Relaxed crystal structures

YB6 (Pm-3m), relaxed in r2SCAN+rVV10:
{"group": "Pm-3m", "cell": {"a": 4.085}, "sites": [["Y", "1a", 0, 0, 0], ["B", "6f", 0.1988, 0.5, 0.5]]}

LaB6 (Pm-3m), relaxed in r2SCAN+rVV10:
{"group": "Pm-3m", "cell": {"a": 4.147}, "sites": [["La", "1a", 0, 0, 0], ["B", "6f", 0.1999, 0.5, 0.5]]}

Sc3B4 (Immm), relaxed in r2SCAN+rVV10:
{"group": "Immm", "cell": {"a": 3.166, "b": 3.532, "c": 14.885}, "sites": [["Sc", "2a", 0, 0, 0], ["Sc", "4j", 0.5, 0, 0.1796], ["B", "4i", 0, 0, 0.439], ["B", "4j", 0.5, 0, 0.3788]]}

Sc3B4 (R-3m), relaxed in r2SCAN+rVV10:
{"group": "R-3m", "cell": {"a": 3.156, "c": 29.505}, "sites": [["Sc", "3a", 0, 0, 0], ["Sc", "6c", 0, 0, 0.1178], ["B", "6c", 0, 0, 0.273], ["B", "6c", 0, 0, 0.3931]]}

HfBeB4 (Cmmm), relaxed in r2SCAN+rVV10:
{"group": "Cmmm", "cell": {"a": 7.001, "b": 8.951, "c": 3.233}, "sites": [["Hf", "4i", 0, 0.1977, 0], ["Be", "4g", 0.3275, 0, 0], ["B", "4h", 0.123, 0, 0.5], ["B", "4j", 0, 0.4074, 0.5], ["B", "8q", 0.2237, 0.3413, 0.5]]}

ScAlB4 (Cmmm), relaxed in r2SCAN+rVV10:
{"group": "Cmmm", "cell": {"a": 7.193, "b": 9.14, "c": 3.399}, "sites": [["Sc", "4i", 0, 0.2002, 0], ["Al", "4g", 0.3187, 0, 0], ["B", "4h", 0.1194, 0, 0.5], ["B", "4j", 0, 0.4052, 0.5], ["B", "8q", 0.224, 0.3395, 0.5]]}

ScAlB4 (P6/mmm), relaxed in r2SCAN+rVV10:
{"group": "P6/mmm", "cell": {"a": 3.057, "c": 6.772}, "sites": [["Sc", "1a", 0, 0, 0], ["Al", "1b", 0, 0, 0.5], ["B", "4h", "1/3", "2/3", 0.2648]]}

ScAlB4 (P6/mmm), relaxed in r2SCAN+rVV10:
{"group": "P6/mmm", "cell": {"a": 3.058, "c": 13.573}, "sites": [["Sc", "2e", 0, 0, 0.1295], ["Al", "2e", 0, 0, 0.3768], ["B", "2c", "1/3", "2/3", 0], ["B", "4h", "1/3", "2/3", 0.263], ["B", "2d", "1/3", "2/3", 0.5]]}
